Relaxed surfaces of TeBiCsBaO6 (F-43m)

Miller indices refer to the conventional cell with roughly a = 8.6 Å. A slab's termination, or an adsorbate's site, needn't be the most stable one. Unless it was free, the lattice is the bulk crystal's, which may come from another functional.

A (111) slab (6 Ba, 6 Bi, 6 Cs, 36 O and 6 Te atoms), relaxed in r2SCAN with the first 22 atoms held:
60
Lattice="6.0703 0 0 0 10.514 0 0 0 31.2491" pbc="T T F"
Bi 3.035 1.752 13.146
Bi 0 7.009 13.146
Cs 0 0 14.385
Cs 3.035 5.257 14.385
O 1.38 2.708 14.498
O 4.691 2.708 14.498
O 0 5.098 14.498
O 1.655 7.965 14.498
O 4.415 7.965 14.498
O 3.035 10.355 14.498
Te 0 3.505 15.625
Te 3.035 8.762 15.625
O 0 1.912 16.751
O 1.38 4.301 16.751
O 4.691 4.301 16.751
O 3.035 7.169 16.751
O 1.655 9.558 16.751
O 4.415 9.558 16.751
Ba 3.035 1.752 16.864
Ba 0 7.009 16.864
Bi 0 0 18.103
Bi 3.035 5.257 18.103
Bi 0 3.529 8.533
Cs 3.035 1.457 8.976
Cs 0 7.297 8.981
O 0 1.807 9.62
O 1.568 4.308 9.619
O 4.502 4.308 9.619
O 3.035 6.698 9.573
O 1.382 9.82 9.714
O 4.688 9.82 9.714
Te 0 0.015 10.743
Te 3.035 5.241 10.702
Ba 3.035 8.727 11.5
O 3.035 3.641 11.771
O 1.616 5.995 11.802
O 4.455 5.995 11.802
O 1.352 0.935 11.853
O 4.718 0.935 11.853
O 0 8.92 11.887
Ba 0 3.491 12.006
Cs 0 3.481 19.319
O 1.369 6.16 19.5
O 4.701 6.16 19.5
O 0 8.596 19.46
Cs 3.035 8.813 19.459
O 1.624 0.993 19.621
O 4.446 0.993 19.621
O 3.035 3.386 19.713
Te 0 7.008 20.61
Te 3.035 1.753 20.72
Ba 3.035 5.67 21.667
O 1.35 7.713 21.71
O 4.721 7.713 21.71
Ba 0 10.199 21.715
O 0 5.3 21.831
O 3.035 0.315 21.886
O 1.614 2.653 21.946
O 4.456 2.653 21.946
Bi 0 3.522 22.875

A (110) slab (4 Ba, 4 Bi, 4 Cs, 24 O and 4 Te atoms), relaxed in r2SCAN:
40
Lattice="6.0703 0 0 0 8.5847 0 0 0 28.2448" pbc="T T F"
O 1.428 8.488 8.446
O 4.642 8.488 8.446
Cs 3.035 2.2 8.782
Ba 3.035 6.812 9.543
Te 0 0.021 9.62
Bi 0 4.371 9.688
O 0 6.546 9.745
O 0 1.957 9.826
O 1.66 4.268 10.958
O 4.41 4.268 10.958
O 1.38 8.578 11.132
O 4.691 8.578 11.132
O 3.035 2.331 12.316
Te 3.035 4.275 12.448
O 3.035 6.192 12.368
Bi 3.035 0.065 12.525
Ba 0 2.124 12.579
Cs 0 6.458 12.723
O 1.646 4.211 13.745
O 4.424 4.211 13.745
O 1.389 8.503 14.5
O 4.681 8.503 14.5
Cs 3.035 2.166 15.522
Bi 0 4.357 15.719
Ba 3.035 6.417 15.666
Te 0 8.567 15.797
O 0 1.9 15.877
O 0 6.624 15.928
O 1.655 4.286 17.113
O 4.415 4.286 17.113
O 1.375 8.56 17.286
O 4.696 8.56 17.286
O 3.035 6.249 18.419
O 3.035 2.254 18.499
Bi 3.035 0.078 18.556
Te 3.035 4.314 18.625
Ba 0 2.519 18.701
Cs 0 6.493 19.463
O 1.607 4.195 19.799
O 4.463 4.195 19.799

A (111) slab (6 Ba, 6 Bi, 6 Cs, 36 O and 6 Te atoms), relaxed in r2SCAN with the first 20 atoms held:
60
Lattice="6.0703 0 0 0 10.514 0 0 0 30.01" pbc="T T F"
Bi 3.035 1.752 13.146
Bi 0 7.009 13.146
Cs 0 0 14.385
Cs 3.035 5.257 14.385
O 1.38 2.708 14.498
O 4.691 2.708 14.498
O 0 5.098 14.498
O 1.655 7.965 14.498
O 4.415 7.965 14.498
O 3.035 10.355 14.498
Te 0 3.505 15.625
Te 3.035 8.762 15.625
O 0 1.912 16.751
O 1.38 4.301 16.751
O 4.691 4.301 16.751
O 3.035 7.169 16.751
O 1.655 9.558 16.751
O 4.415 9.558 16.751
Ba 3.035 1.752 16.864
Ba 0 7.009 16.864
Bi 0 3.875 8.206
Bi 3.026 8.485 8.341
O 0 1.949 8.459
Cs 3.036 1.592 9.085
O 3.034 6.484 9.154
Cs 6.067 7 9.323
O 4.423 9.274 9.541
O 1.648 9.272 9.566
O 1.572 4.201 9.655
O 4.497 4.201 9.655
Te 3.034 5.181 10.61
Te -0.001 10.49 10.688
O 1.669 6.117 11.605
O 4.399 6.117 11.605
O 1.418 0.871 11.709
O 4.648 0.874 11.708
O 3.034 3.684 11.8
O 6.061 8.929 11.801
Ba 6.069 3.489 12.016
Ba 3.038 8.783 11.997
Bi 3.027 5.335 18.033
Bi 0.009 0.223 18.299
O 1.538 6.213 19.011
O 4.535 6.201 18.982
O 3.056 3.507 19.119
O 1.663 1.201 19.235
O 4.399 1.159 19.274
Cs 0 3.834 19.418
Cs 3.104 8.781 19.677
Te 3.028 1.961 20.535
O 0.04 9.172 20.596
O 4.388 2.848 21.492
O 1.708 2.927 21.474
Ba 3.105 5.25 21.538
O 2.936 0.463 21.6
O 5.117 6.69 22.066
Te 0.202 8.082 22.092
Ba 0.039 1.038 22.188
O 1.875 7.397 22.169
O 5.977 9.231 23.458

A (100) slab (3 Ba, 3 Bi, 3 Cs, 18 O and 3 Te atoms), relaxed in r2SCAN with the first 10 atoms held:
30
Lattice="6.0703 0 0 0 6.0703 0 0 0 27.3058" pbc="T T F"
O 3.035 3.035 12.482
Cs 3.035 0 12.677
Ba 0 3.035 12.677
O 0 0 12.872
Te 0 0 14.823
O 1.38 1.38 14.823
O 4.691 1.38 14.823
Bi 3.035 3.035 14.823
O 1.38 4.691 14.823
O 4.691 4.691 14.823
Cs 0 3.035 8.013
O 0 0 8.333
O 3.035 3.035 8.565
Ba 3.035 0 8.658
Bi 0 0 10.396
O 1.655 1.653 10.498
O 4.415 1.653 10.498
Te 3.035 3.035 10.467
O 1.655 4.417 10.498
O 4.415 4.417 10.498
O 0 0 16.943
Ba 3.035 0 16.989
Cs 0 3.035 16.986
O 3.035 3.035 17.08
Te 3.035 3.035 18.954
Bi 0 0 19.109
O 1.708 1.627 19.086
O 4.363 1.627 19.086
O 1.708 4.443 19.086
O 4.363 4.443 19.086

A (210) slab (12 Ba, 12 Bi, 12 Cs, 72 O and 12 Te atoms), relaxed in r2SCAN with the first 48 atoms held:
120
Lattice="8.5847 0 0 0 19.1959 0 0 0 27.8975" pbc="T T F"
O 0 1.745 11.942
O 4.292 11.343 11.942
Cs 2.146 6.719 12.029
Ba 6.439 6.719 12.029
Ba 2.146 16.317 12.029
Cs 6.439 16.317 12.029
O 4.292 2.094 12.116
O 0 11.692 12.116
O 4.292 8.725 12.815
O 0 18.323 12.815
Bi 0 3.839 12.989
O 2.341 3.839 12.989
Te 4.292 3.839 12.989
O 6.244 3.839 12.989
Te 0 13.437 12.989
O 1.951 13.437 12.989
Bi 4.292 13.437 12.989
O 6.633 13.437 12.989
O 0 8.551 13.163
O 4.292 18.149 13.163
Cs 2.146 0.96 13.949
Ba 6.439 0.96 13.949
O 4.292 5.584 13.862
Ba 2.146 10.558 13.949
Cs 6.439 10.558 13.949
O 0 15.182 13.862
O 0 5.933 14.036
O 4.292 15.531 14.036
O 4.292 2.967 14.734
O 0 12.565 14.734
Te 0 7.678 14.909
O 1.951 7.678 14.909
Bi 4.292 7.678 14.909
O 6.633 7.678 14.909
Bi 0 17.276 14.909
O 2.341 17.276 14.909
Te 4.292 17.276 14.909
O 6.244 17.276 14.909
O 0 2.792 15.083
O 4.292 12.39 15.083
O 0 9.424 15.781
O 4.292 19.021 15.781
Ba 2.146 4.799 15.868
Cs 6.439 4.799 15.868
Cs 2.146 14.397 15.868
Ba 6.439 14.397 15.868
O 0 0.174 15.956
O 4.292 9.772 15.956
O 8.324 4.795 7.713
Cs 2.196 18.403 7.887
O 4.325 13.81 8.142
Ba 2.094 8.79 8.55
O 1.916 6.016 8.948
O 8.45 10.734 9.14
O 3.97 1.256 9.213
Cs 6.598 2.6 9.154
Te 0.001 5.802 9.192
Te 4.342 15.283 9.245
O 2.448 15.585 9.221
O 4.674 17.108 9.243
Bi 4.459 5.811 9.321
O 4.215 10.334 9.326
O 6.348 14.939 9.331
Bi 8.452 15.453 9.348
O 0.247 0.827 9.387
O 6.594 5.82 9.574
O 8.521 7.63 9.612
Ba 6.164 12.162 9.598
Cs 2.113 12.508 9.789
Ba 2.109 2.656 10.239
O 4.241 7.707 10.151
O 0.101 17.297 10.239
Bi 4.41 0.072 10.818
O 0.167 4.773 10.761
O 6.181 9.512 11.036
Bi 8.411 9.788 10.97
O 4.199 14.601 11
O 6.706 0.045 11.077
O 4.296 4.754 11.148
O 2.348 9.54 11.061
Te 4.271 9.613 11.079
O 1.985 19.038 11.141
Te 0.041 19.191 11.056
O 0.124 14.385 11.17
O 0.003 6.764 16.75
O 4.417 16.328 16.728
Te 8.564 1.904 16.819
O 6.64 1.977 16.836
O 2.414 11.473 16.82
Te 4.334 11.522 16.841
O 6.277 11.675 16.757
Bi 4.119 1.73 16.927
O 1.889 2.006 16.861
O 8.491 16.113 16.897
O 4.459 6.745 17.136
Bi 0.117 11.445 17.079
O 8.534 3.811 17.747
Ba 6.401 8.862 17.659
O 4.393 13.416 17.659
Cs 6.405 18.205 18.109
O 4.228 3.888 18.286
O 2.301 5.698 18.323
Ba 1.872 18.552 18.299
O 4.539 10.691 18.51
Bi 4.16 15.26 18.55
O 8.507 1.184 18.572
Bi 0.167 5.707 18.576
O 2.055 15.775 18.567
Te 4.294 5.716 18.705
Cs 2.305 8.918 18.744
O 8.263 10.262 18.685
O 0.381 13.606 18.655
O 6.74 15.129 18.677
Te 0.05 15.43 18.653
O 4.158 0.783 18.758
O 6.209 5.502 18.95
Ba 6.386 2.728 19.348
O 0.033 16.903 19.755
Cs 6.489 12.31 20.011
O 4.031 6.723 20.185
